Relaxed structures: amorphous SiO2/HfO2 with an oxide layer of 75% V and 25% Al

Each slab has the added oxide between SiO2 below and HfO2 above. Learned potentials melted, quenched and relaxed it. DFT then relaxed only its middle, for up to 12 steps.

A slab (Al2Hf24O114Si24V6), relaxed in r2SCAN:
170
Lattice="10.5 0 0 0 10.5 0 0 0 30" pbc="T T F"
O 2.17 0.05 5.444
O 9.89 1.242 5.403
O 4.675 0.869 5.469
O 7.197 1.579 5.646
O 4.207 8.718 5.806
O 5.341 3.475 5.924
Si 0.76 0.581 6.096
Si 3.661 10.243 6.074
Si 5.706 1.906 6.189
O 4.379 6.017 6.183
O 2.787 3.875 6.286
Si 8.631 1.666 6.396
Si 4.265 4.461 6.638
Si 4.683 7.5 6.796
O 0.191 9.733 6.803
O 1.183 1.843 7.022
O 8.65 3.185 6.986
O 0.354 4.46 6.954
O 6.298 7.531 7.057
Si 1.56 3.396 7.233
O 8.454 5.859 7.36
O 8.646 0.603 7.639
Si 9.352 4.511 7.589
O 3.704 10.429 7.699
O 5.608 1.663 7.806
Si 7.62 7.162 7.944
O 8.622 8.437 7.941
Si 9.533 9.768 7.946
O 3.813 7.754 8.152
O 4.452 4.374 8.262
Si 4.726 0.668 8.729
O 2.054 3.38 8.778
O 9.582 4.357 9.185
O 2.307 5.876 9.187
Si 3.121 4.478 9.253
O 10.361 9.872 9.334
O 6.977 6.842 9.409
Si 3.095 7.262 9.464
O 5.589 10.113 9.627
O 3.994 1.6 9.856
O 2.121 8.44 9.893
O 4.311 6.795 10.396
Si 0.739 9.075 10.432
Si 5.909 6.834 10.645
O 3.526 4.079 10.748
Si 9.436 4.089 10.784
O 7.91 3.589 10.88
O 10.329 7.863 10.951
Si 4.128 2.633 11.084
Si 6.074 9.785 11.157
O 6.162 5.491 11.464
O 6.035 8.197 11.474
O 7.566 10.18 11.519
O 5.646 2.853 11.585
O 9.634 5.47 11.58
O 1.205 10.065 11.607
O 10.284 2.99 11.657
Si 6.718 4.04 11.824
Si 9.799 6.946 12.17
O 5.005 10.4 12.265
O 3.396 2.094 12.441
O 8.44 7.55 12.73
Al 8.167 9.26 12.896
Si 10.284 2.491 13.228
Si 0.794 10.284 13.157
O 0.488 6.941 13.32
V 4.486 1.121 13.399
O 0.955 1.369 13.441
O 7.233 4.22 13.363
O 9.74 9.928 13.353
O 8.905 1.797 13.736
O 1.615 9.219 14.087
O 5.765 2.053 14.185
O 0.014 3.751 14.212
O 7.545 9.974 14.372
O 5.579 6.121 14.548
O 3.601 0.672 14.658
O 3.038 7.133 14.7
V 1.348 7.561 14.703
Si 8.739 0.5 14.759
V 6.928 5.195 14.782
O 8.306 6.048 15.234
O 0.905 5.716 15.647
Si 0.56 4.126 15.696
O 9.924 0.247 15.827
V 6.379 2.239 15.809
O 7.79 1.401 15.997
O 6.699 3.957 16.046
V 4.401 7.184 15.97
O 1.703 3.068 16.075
O 0.356 7.995 16.08
O 5.397 8.469 16.115
Hf 3.124 1.871 16.735
O 5.226 1.591 16.82
Hf 9.637 6.47 16.761
O 2.506 0.042 16.899
O 4.138 3.943 16.865
O 9.913 4.252 16.918
O 5.451 6.142 17.038
O 3.246 7.486 17.218
Al 9.89 0.357 17.544
O 8.065 7.388 17.655
V 4.696 4.835 18.119
Hf 6.275 7.975 18.214
Hf 2.535 9.18 18.249
O 10.449 1.922 18.298
O 8.491 10.366 18.43
O 4.651 9.428 18.471
O 10.266 5.999 18.65
O 0.592 9.928 18.557
O 2.946 2.11 18.67
O 3.191 5.034 18.992
Hf 10.074 3.856 19.102
O 5.45 3.635 19.203
O 5.341 6.569 19.332
O 8.234 3.471 19.632
Hf 1.069 1.045 19.769
O 1.955 7.418 19.864
O 6.687 8.998 19.94
O 2.76 10.334 19.918
O 1.26 3.105 20.225
Hf 3.276 3.253 20.317
Hf 8.391 10.096 20.324
Hf 4.915 10.202 20.276
Hf 0.115 6.843 20.409
O 6.848 1.03 20.528
Hf 3.724 6.661 20.487
Hf 6.73 2.927 20.706
O 9.886 1.018 20.894
O 9.589 8.449 20.907
O 4.481 1.707 20.971
O 10.09 5.017 20.957
O 4.312 4.839 21.141
O 4.367 8.451 21.075
O 3.048 3.171 22.638
O 8.299 3.165 22.634
O 3.041 6.68 22.642
O 8.293 6.675 22.635
O 3.039 10.178 22.639
O 8.29 10.175 22.633
O 0.327 3.172 22.826
O 5.576 3.173 22.826
O 0.319 6.674 22.834
O 5.568 6.675 22.836
O 0.317 10.175 22.833
O 5.567 10.174 22.835
Hf 4.455 1.425 23.122
Hf 9.705 1.424 23.119
Hf 4.459 4.922 23.123
Hf 9.71 4.92 23.117
Hf 4.452 8.426 23.127
Hf 9.704 8.425 23.119
Hf 1.792 3.172 24.221
Hf 7.043 3.17 24.218
Hf 1.79 6.675 24.224
Hf 7.043 6.672 24.22
Hf 1.788 10.176 24.223
Hf 7.04 10.173 24.22
O 0.641 1.428 24.648
O 3.083 1.425 24.596
O 5.893 1.426 24.647
O 8.333 1.419 24.592
O 0.646 4.922 24.647
O 3.087 4.923 24.592
O 5.899 4.921 24.647
O 8.338 4.919 24.586
O 0.641 8.425 24.647
O 3.082 8.43 24.599
O 5.894 8.424 24.65
O 8.334 8.425 24.59

A slab (Al2Hf24O114Si24V6), relaxed in r2SCAN:
170
Lattice="10.5 0 0 0 10.5 0 0 0 30" pbc="T T F"
O 2.688 8.373 5.42
O 8.114 7.74 5.517
O 5.634 8.903 5.459
O 0.233 7.231 5.741
O 8.917 5.226 5.752
O 9.83 2.774 5.964
O 2.514 5.866 6.089
Si 4.132 8.754 6.122
O 1.936 1.716 6.24
O 7.098 3.295 6.168
Si 9.237 6.753 6.18
Si 1.753 7.309 6.267
Si 7.04 8.724 6.264
O 4.581 2.198 6.429
O 4.945 4.82 6.41
Si 8.638 3.799 6.465
O 7.721 10.191 6.483
O 3.812 10.216 6.729
O 10.269 0.332 6.836
Si 0.407 1.832 6.791
Si 5.612 3.394 6.833
Si 3.354 1.25 6.941
Si 3.883 5.871 6.985
O 4.424 7.41 7.01
Si 8.854 0.055 7.595
O 9.16 6.843 7.803
O 6.888 8.104 7.785
O 1.863 7.658 7.887
O 8.757 3.938 8.092
O 0.353 2.418 8.33
O 8.46 1.379 8.445
O 5.71 3.415 8.438
O 3.043 1.366 8.509
O 3.432 5.638 8.54
O 9.001 9.326 8.64
Si 8.254 7.881 8.657
Si 9.342 2.672 8.923
Si 2.546 6.866 9.165
O 3.479 8.021 9.769
Si 3.468 1.252 10.045
Si 5.62 3.264 10.026
O 8 7.513 10.204
O 4.377 10.434 10.226
O 1.658 6.288 10.367
O 4.204 2.631 10.465
O 9.226 2.855 10.511
O 6.729 2.22 10.61
O 5.954 4.673 10.745
Si 4.226 8.94 10.835
O 10.171 0.12 11.02
O 2.158 1.138 10.983
O 5.657 8.271 11.075
Si 8.008 2.521 11.528
Si 7.113 7.805 11.54
V 0.759 0.783 11.945
Si 1.656 6.154 11.993
O 0.62 4.928 12.235
O 3.335 8.994 12.177
Si 6.49 4.924 12.273
O 7.095 6.412 12.362
O 7.783 3.848 12.496
O 7.665 9.012 12.526
O 5.603 0.185 12.628
O 0.135 2.314 12.61
O 1.114 7.573 12.597
O 8.174 1.364 12.684
O 3.027 5.848 12.783
Si 2.068 8.761 13.139
Si 0.851 3.646 13.188
O 1.222 10.147 13.203
O 5.362 4.522 13.306
V 7.013 10.489 13.277
O 2.365 3.39 13.565
Al 3.687 4.526 13.758
O 5.157 7.443 14.118
O 6.486 2.236 14.425
O 10.283 3.988 14.438
Hf 8.403 2.738 14.627
O 2.634 8.447 14.635
O 6.731 10.2 14.993
O 9.7 1.35 15.133
O 7.806 4.74 15.343
V 4.151 7.828 15.266
O 4.048 4.123 15.535
O 10.042 6.667 15.717
V 0.059 5.088 15.866
Hf 5.587 2.895 16.002
O 1.724 1.48 16.083
O 0.344 9.645 16.116
Si 0.253 0.754 16.221
O 1.679 5.073 16.19
O 8.071 8.531 16.325
O 4.966 8.866 16.41
O 3.94 6.512 16.459
O 7.733 2.666 16.621
O 4.393 1.517 16.666
V 6.82 9.514 16.665
Al 3.222 4.849 17.035
O 9.743 4.319 17.126
V 7.816 4.744 17.057
Hf 10.052 8.198 17.134
Si 2.862 1.613 17.24
O 5.947 4.477 17.429
O 7.333 0.334 17.695
O 10.179 1.049 17.697
O 7.999 6.244 17.809
O 2.808 3.159 17.933
O 1.091 7.351 18.019
Hf 4.731 7.364 18.205
O 2.601 0.488 18.344
O 6.336 8.668 18.293
Hf 8.711 2.009 18.529
O 7.916 3.849 18.745
O 3.324 5.604 18.723
O 9.11 8.542 18.843
O 3.457 8.289 19.242
Hf 6.214 4.518 19.531
O 5.969 6.462 19.507
O 10.146 2.967 19.684
Hf 6.712 10.193 19.689
Hf 1.758 6.971 19.76
Hf 8.182 7.143 19.885
O 4.885 0.102 19.979
O 4.786 3.338 20.042
O 10.047 6.229 20.012
O 7.65 1.407 20.125
Hf 2.873 3.451 20.061
Hf 2.972 10.276 20.146
O 2.249 1.705 20.725
O 1.634 4.989 20.735
Hf 9.849 4.392 20.836
O 7.739 5.146 20.804
O 1.685 8.74 20.777
O 7.234 8.654 20.814
O 3.333 3.473 22.409
O 8.584 3.465 22.411
O 3.339 6.965 22.409
O 8.588 6.968 22.408
O 3.338 10.463 22.411
O 8.587 10.465 22.41
O 0.808 3.466 22.606
O 6.058 3.467 22.605
O 0.814 6.968 22.6
O 6.063 6.968 22.608
O 0.811 10.467 22.606
O 6.061 10.466 22.602
Hf 1.924 1.717 22.895
Hf 7.175 1.717 22.895
Hf 1.927 5.218 22.892
Hf 7.175 5.217 22.894
Hf 1.93 8.718 22.894
Hf 7.18 8.717 22.895
Hf 4.587 3.467 23.992
Hf 9.838 3.465 23.994
Hf 4.592 6.966 23.994
Hf 9.845 6.967 23.99
Hf 4.595 10.465 23.992
Hf 9.842 10.464 23.994
O 0.488 1.716 24.422
O 3.298 1.722 24.363
O 5.738 1.715 24.417
O 8.547 1.717 24.367
O 0.488 5.217 24.416
O 3.295 5.22 24.369
O 5.737 5.215 24.419
O 8.548 5.22 24.365
O 0.495 8.715 24.417
O 3.303 8.716 24.368
O 5.744 8.718 24.42
O 8.554 8.718 24.368

A slab (Al2Hf24O114Si24V6), relaxed in r2SCAN:
170
Lattice="10.5 0 0 0 10.5 0 0 0 30" pbc="T T F"
O 8.064 9.692 5.365
O 6.904 7.275 5.606
O 8.141 2.042 5.806
O 1.685 6.778 5.876
O 9.667 7.594 5.881
O 1.143 9.414 5.87
O 4.306 6.373 6.003
Si 8.178 8.204 6.07
O 1.596 1.596 6.184
O 2.412 4.269 6.244
Si 8.206 0.493 6.36
Si 0.683 7.931 6.404
Si 2.838 5.842 6.53
O 10.346 3.455 6.559
Si 5.647 7.048 6.659
Si 0.858 0.258 6.752
Si 1.409 3.101 6.817
O 9.749 0.4 6.874
Si 8.802 3.103 6.883
O 8.108 4.556 7.058
O 5.395 8.51 7.388
O 6.993 0.261 7.455
O 7.948 8.412 7.691
O 6.148 6.028 7.807
O 0.767 7.976 8.034
O 2.857 6.079 8.124
Si 6.639 9.309 8.123
O 8.52 2.298 8.279
O 1.36 10.481 8.275
O 1.627 2.932 8.404
Si 7.375 5.182 8.375
O 8.437 6.204 9.111
Si 0.899 9.18 9.125
O 6.852 3.969 9.309
O 3.87 3.924 9.392
Si 3.176 5.416 9.551
Si 8.048 2.925 9.703
O 6.253 9.491 9.654
Si 2.404 3.24 9.8
O 9.963 8.634 9.876
O 1.828 4.753 10.248
Si 9.046 7.291 10.199
O 1.97 9.098 10.32
O 3.957 6.505 10.423
O 9.245 3.694 10.528
O 7.446 1.762 10.609
O 2.411 2.044 10.877
O 7.776 7.914 10.982
Si 6.565 8.948 11.143
O 9.79 6.263 11.246
Si 9.567 4.746 11.741
O 5.352 8.184 11.845
O 9.303 0.327 11.86
Si 4.174 7.099 11.906
Si 2.009 9.129 11.94
Si 7.822 0.983 11.955
O 6.759 10.268 12.075
O 2.619 0.046 12.436
O 2.864 7.866 12.442
O 3.48 3.52 12.509
O 0.385 4.292 12.631
O 0.559 8.987 12.608
V 2.97 1.777 12.696
O 8.396 4.596 12.857
O 4.534 5.917 12.921
O 6 3.757 13.034
Si 9.761 9.799 13.041
O 7.827 1.973 13.235
Si 4.563 4.363 13.348
O 8.578 8.831 13.46
Si 7.463 3.511 13.612
O 4.249 1.437 13.801
O 1.671 2.17 13.838
V 0.906 3.707 14.175
O 10.074 0.316 14.311
Al 7.396 8.897 14.688
O 4.265 4.246 14.935
O 6.6 7.36 14.908
O 1.821 4.927 15.027
O 10.145 3.249 15.119
O 6.139 10.129 15.088
O 7.481 3.694 15.238
Al 4.573 0.522 15.312
O 3.855 6.754 15.591
Si 3.28 5.229 15.775
O 3.048 10.322 15.877
V 9.761 0.233 16.001
O 0.642 8.906 15.962
O 8.422 9.37 16.123
V 5.505 7.099 16.194
O 8.528 1.39 16.433
V 8.675 3.597 16.531
O 0.653 0.8 16.72
O 9.348 5.09 16.726
O 5.191 1.248 16.851
V 1.792 9.595 16.894
O 5.952 5.767 16.963
Hf 6.834 10.42 17.095
O 5.643 8.575 17.239
O 3.219 4.872 17.318
O 2.754 8.387 17.669
O 8.061 3.487 18.088
O 0.554 9.655 18.579
O 8.178 10.066 18.625
O 0.183 3.668 18.674
O 8.054 6.925 18.749
O 5.6 3.361 18.789
O 0.151 6.829 18.831
Hf 4.5 1.632 18.855
Hf 9.403 5.184 18.935
O 5.711 10.393 18.891
Hf 4.226 4.869 19.038
Hf 4.291 8.75 19.038
O 4.948 6.802 19.131
Hf 9.341 8.483 19.142
O 3.122 0.143 19.158
O 3.078 2.941 19.347
Hf 1.324 3.413 20.211
O 2.616 5.273 20.17
Hf 6.701 6.813 20.319
Hf 1.477 10.195 20.259
Hf 6.888 3.272 20.386
O 7.956 4.993 20.372
Hf 1.437 6.843 20.386
O 2.715 8.402 20.355
Hf 7.056 10.376 20.441
O 7.976 1.634 20.493
O 0.693 1.529 20.704
O 8.018 8.546 20.694
O 5.38 1.593 20.758
O 5.462 5.009 20.827
O 0.113 5.122 20.809
O 0.139 8.595 20.827
O 5.489 8.646 20.782
O 1.35 3.326 22.455
O 6.605 3.322 22.463
O 1.354 6.821 22.455
O 6.605 6.816 22.46
O 1.35 10.319 22.454
O 6.599 10.325 22.462
O 4.075 3.322 22.648
O 9.32 10.322 22.647
O 9.326 3.326 22.659
O 4.078 6.822 22.657
O 9.326 6.825 22.652
O 4.074 10.325 22.657
Hf 5.19 1.574 22.946
Hf 10.436 1.572 22.935
Hf 5.192 5.071 22.943
Hf 10.441 5.076 22.94
Hf 5.188 8.573 22.943
Hf 10.44 8.575 22.937
Hf 2.602 3.321 24.039
Hf 7.854 3.323 24.05
Hf 2.602 6.821 24.043
Hf 7.855 6.822 24.045
Hf 2.599 10.322 24.042
Hf 7.853 10.321 24.044
O 1.303 1.572 24.408
O 6.556 1.576 24.422
O 1.304 5.077 24.418
O 6.557 5.072 24.421
O 1.307 8.574 24.412
O 6.559 8.572 24.413
O 3.744 1.576 24.467
O 8.998 1.568 24.463
O 3.746 5.068 24.462
O 9 5.077 24.468
O 3.748 8.571 24.468
O 9.001 8.575 24.465

A slab (Al2Hf24O114Si24V6), relaxed in r2SCAN:
170
Lattice="10.5 0 0 0 10.5 0 0 0 30" pbc="T T F"
O 3.106 8.949 5.329
O 0.48 10.253 5.358
O 5.95 8.423 5.481
O 4.925 0.256 5.81
O 8.492 9.428 5.917
Si 4.584 9.181 6.007
O 8.967 1.576 6.059
Si 1.683 9.349 6.052
Si 9.61 0.079 6.237
O 7.892 6.78 6.155
Si 7.364 8.308 6.325
O 0.907 7.991 6.446
O 6.48 2.259 6.573
O 8.209 4.13 6.749
O 10.202 5.732 6.868
Si 5.309 1.259 7.014
Si 8.014 2.541 6.981
Si 8.597 5.654 7.099
O 3.987 2.076 7.383
O 2.145 10.183 7.364
Si 0.682 6.831 7.524
O 4.511 8.769 7.601
O 10.131 0.107 7.794
O 2.105 6.207 7.896
O 7.072 8.589 7.908
O 5.833 0.377 8.277
O 1.533 2.036 8.342
Si 1.116 0.447 8.357
Si 5.747 9.278 8.547
O 8.243 2.182 8.553
Si 3.064 2.583 8.581
O 3.358 4.165 8.648
O 8.265 6.064 8.649
O 0.012 7.313 8.929
Si 2.675 5.5 9.216
Si 9.089 7.027 9.645
O 1.353 10.256 9.747
O 8.627 8.505 10.002
Si 7.986 1.927 10.113
O 3.374 2.158 10.125
O 3.429 6.664 10.079
O 5.814 8.823 10.091
O 1.605 4.881 10.348
O 7.91 0.352 10.444
O 6.717 2.807 10.739
O 3.982 10.329 10.808
O 9.039 6.19 10.99
Si 8.708 9.622 11.133
O 8.976 2.512 11.326
Si 1.247 9.915 11.301
Si 3.385 1.215 11.415
Si 5.051 9.305 11.43
Si 3.019 7.285 11.55
O 1.841 8.422 11.537
O 10.191 10.003 11.64
Si 1.578 4.784 11.99
O 1.994 0.652 12.067
Si 7.625 3.079 12.121
O 4.351 8.021 12.123
Si 9.129 5.662 12.485
O 2.524 6.05 12.471
O 8.061 9.046 12.476
O 5.859 10.172 12.527
O 4.337 1.764 12.62
O 0.087 5.017 12.571
O 2.042 3.405 12.688
O 7.957 4.533 12.731
O 6.924 2.102 13.239
Si 5.656 1.084 13.279
O 8.989 6.866 13.537
Si 8.528 8.396 13.875
Al 1.679 2.791 14.291
O 9.758 9.235 14.562
O 5.334 0.672 14.845
O 0.899 1.294 14.769
O 7.224 8.369 14.782
O 0.716 4.214 14.935
O 5.211 4.555 14.996
O 3.058 3.075 15.432
V 10.231 0.2 15.53
O 8.908 1.034 15.751
V 0.662 5.431 16.047
O 9.62 6.303 16.049
O 2.061 6.572 15.995
V 4.414 3.813 16.132
O 4.8 7.621 16.153
Al 6.415 8.43 16.248
V 5.36 0.742 16.585
O 5.435 2.474 16.802
V 3.501 6.903 16.96
O 6.587 10.052 17.02
O 0.24 10.15 17.142
O 3.96 0.076 17.156
O 7.379 7.45 17.345
O 7.544 4.822 17.439
O 3.904 5.139 17.378
V 8.463 6.191 17.375
O 0.559 4.647 17.481
O 3.115 8.004 18.129
O 9.176 6.176 18.993
O 5.542 0.752 19.146
O 8.929 8.806 19.148
Hf 0.049 10.091 19.137
O 8.92 0.837 19.159
O 2.111 3.311 19.212
O 5.503 3.458 19.25
O 5.606 8.728 19.174
O 2.038 0.327 19.271
O 2.074 5.857 19.339
O 5.538 5.934 19.345
Hf 3.91 9.943 19.285
O 9.067 3.65 19.389
Hf 7.258 9.926 19.489
Hf 0.429 4.516 19.594
Hf 3.794 4.587 19.611
Hf 7.184 4.556 19.583
O 0.508 8.407 20.383
Hf 2.058 1.871 20.691
Hf 5.51 2.028 20.742
Hf 9.05 2.088 20.747
Hf 5.531 7.349 20.705
Hf 9.073 7.401 20.687
O 3.653 8.424 20.706
Hf 2.054 7.206 20.781
O 0.382 3.104 21.033
O 7.247 3.137 21.039
O 7.308 8.438 20.982
O 0.21 0.621 21.092
O 3.851 0.582 21.105
O 3.77 3.121 21.053
O 7.443 5.914 21.109
O 7.259 0.61 21.163
O 0.216 5.914 21.167
O 3.814 5.886 21.228
O 2.044 1.767 22.831
O 5.545 1.767 22.834
O 9.045 1.768 22.834
O 2.046 7.019 22.84
O 5.545 7.015 22.837
O 9.048 7.019 22.837
O 2.048 4.492 23.029
O 5.547 4.488 23.031
O 9.048 4.492 23.034
O 2.048 9.74 23.032
O 5.548 9.738 23.029
O 9.046 9.74 23.031
Hf 0.296 0.355 23.315
Hf 3.799 0.353 23.314
Hf 7.298 0.355 23.318
Hf 0.298 5.607 23.322
Hf 3.798 5.605 23.32
Hf 7.298 5.604 23.319
Hf 2.047 3.017 24.417
Hf 5.547 3.016 24.42
Hf 9.047 3.017 24.42
Hf 2.046 8.269 24.425
Hf 5.547 8.267 24.421
Hf 9.046 8.268 24.422
O 0.297 1.722 24.787
O 3.797 1.721 24.785
O 7.298 1.721 24.792
O 0.3 4.162 24.844
O 3.797 4.163 24.845
O 7.296 4.162 24.846
O 0.296 6.973 24.796
O 3.799 6.972 24.793
O 7.297 6.972 24.79
O 0.296 9.415 24.844
O 3.798 9.414 24.845
O 7.295 9.413 24.845

A slab (Al2Hf24O114Si24V6), relaxed in r2SCAN:
170
Lattice="10.5 0 0 0 10.5 0 0 0 30" pbc="T T F"
O 5.563 3.87 5.402
O 8.309 4.967 5.416
O 2.836 3.386 5.636
O 0.028 6.51 5.675
O 0.514 9.245 5.791
O 0.252 3.848 5.899
O 1.137 1.319 6.093
Si 7.028 4.199 6.104
Si 9.777 5.136 6.138
O 6.629 0.207 6.296
O 9.182 0.542 6.315
O 7.637 2.713 6.312
Si 4.324 3.213 6.278
O 4.456 1.588 6.407
Si 1.472 2.885 6.372
Si 0.607 7.782 6.505
O 4.326 9.26 6.455
Si 0.201 0.11 6.626
Si 5.103 0.162 6.848
Si 7.81 1.194 6.811
O 2.194 7.564 6.824
O 6.644 5.121 7.399
Si 3.623 8.075 7.394
O 4.559 6.758 7.608
O 4.365 4.037 7.7
O 9.522 5.233 7.725
O 10.154 7.907 7.829
O 1.792 2.909 7.964
Si 5.218 5.362 8.167
O 0.399 10.289 8.248
O 7.838 1.337 8.413
O 5.194 0.178 8.456
O 3.38 8.829 8.82
Si 10.381 8.952 9.061
Si 9.384 4.743 9.237
O 8.191 3.67 9.443
Si 1.663 3.307 9.504
Si 4.427 9.75 9.612
O 0.31 4.147 9.705
O 5.411 5.75 9.723
Si 8.028 2.11 9.791
O 9.044 9.389 9.802
O 7.232 7.615 9.963
O 2.906 4.05 10.235
O 9.076 5.935 10.242
O 0.878 8.302 10.179
O 1.457 1.943 10.347
O 9.376 1.602 10.499
Si 5.79 7.124 10.533
O 5.115 8.589 10.472
O 3.83 0.251 10.728
O 6.878 1.81 10.896
Si 8.087 8.646 10.852
O 3.048 6.936 11.239
Si 0.221 1.659 11.311
Si 1.593 7.42 11.387
O 7.244 9.78 11.598
O 0.53 0.13 11.823
Si 3.366 3.914 11.791
Si 9.431 6.313 11.763
O 0.523 6.283 11.891
O 8.891 7.82 12
Si 6.932 0.747 12.14
O 6.059 6.749 12.091
Si 3.959 0.851 12.22
O 3.467 2.36 12.184
O 4.78 4.534 12.16
O 0.134 2.646 12.601
O 5.459 0.753 12.803
O 2.25 4.475 12.849
O 8.756 5.227 12.77
O 1.369 8.428 12.826
Si 5.379 5.697 13.09
O 2.862 0.131 13.242
O 8.165 1.085 13.165
V 1.232 10.033 13.249
V 1.03 3.663 13.768
O 4.304 6.423 14.034
O 6.49 4.937 14.052
V 8.191 4.634 14.337
O 0.007 0.131 14.388
O 0.005 4.713 14.599
V 8.991 1.089 14.749
O 8.394 2.989 14.787
O 1.646 2.633 14.883
O 8.025 0.103 15.548
O 8.413 5.596 15.697
O 2.169 5.843 15.738
V 3.681 6.626 15.672
O 5.368 10.301 15.775
O 3.434 8.245 16.037
O 9.82 1.663 16.43
O 10.284 7.699 16.442
Hf 0.245 5.846 16.485
O 2.617 0.453 16.58
O 4.908 5.975 16.638
O 6.989 7.936 16.617
Al 3.93 9.852 16.648
Hf 1.524 1.949 16.977
Hf 6.677 9.844 17.108
Hf 6.911 6.207 17.313
O 2.651 3.416 17.476
O 10.268 3.936 17.46
V 9.027 2.84 17.583
O 7.513 3.741 17.586
O 1.082 6.15 18.236
O 8.824 6.242 18.187
O 4.872 9.665 18.207
O 6.852 1.016 18.322
Hf 10.044 8.182 18.364
O 8.579 9.558 18.366
O 1.236 9.112 18.595
O 4.969 4.393 18.77
O 1.328 1.573 18.932
Al 3.464 3.423 18.975
O 9.024 2.199 19.137
Hf 6.383 2.893 19.208
O 6.431 6.71 19.202
O 4.451 2.004 19.355
Hf 5.078 0.178 20.004
Hf 8.246 0.328 20.006
Hf 1.441 10.464 19.967
Hf 8.73 5.699 20.143
Hf 4.881 5.888 20.112
Hf 1.491 6.023 20.13
O 3.261 6.952 20.066
O 10.167 7.169 20.254
O 2.981 4.381 20.414
O 6.937 4.443 20.519
O 10.25 4.563 20.516
O 6.728 9.564 20.53
O 3.292 9.91 20.565
O 10.077 9.977 20.561
O 6.71 1.638 20.681
O 1.458 0.377 22.192
O 4.962 0.374 22.192
O 8.461 0.378 22.193
O 1.467 5.627 22.206
O 4.965 5.626 22.206
O 8.468 5.631 22.212
O 1.462 3.1 22.397
O 4.965 3.099 22.394
O 8.464 3.103 22.401
O 1.466 8.347 22.389
O 4.964 8.345 22.39
O 8.465 8.35 22.398
Hf 3.214 4.215 22.686
Hf 6.714 4.217 22.691
Hf 10.215 4.218 22.693
Hf 3.215 9.463 22.672
Hf 6.713 9.463 22.676
Hf 10.216 9.465 22.674
Hf 1.461 1.625 23.78
Hf 4.962 1.625 23.779
Hf 8.461 1.625 23.782
Hf 1.468 6.88 23.787
Hf 4.965 6.879 23.788
Hf 8.467 6.882 23.794
O 3.212 0.332 24.144
O 6.711 0.331 24.148
O 10.21 0.33 24.149
O 3.212 2.773 24.209
O 6.711 2.772 24.213
O 10.212 2.772 24.215
O 3.217 5.584 24.161
O 6.715 5.584 24.166
O 10.222 5.584 24.169
O 3.216 8.029 24.208
O 6.713 8.027 24.209
O 10.219 8.028 24.208
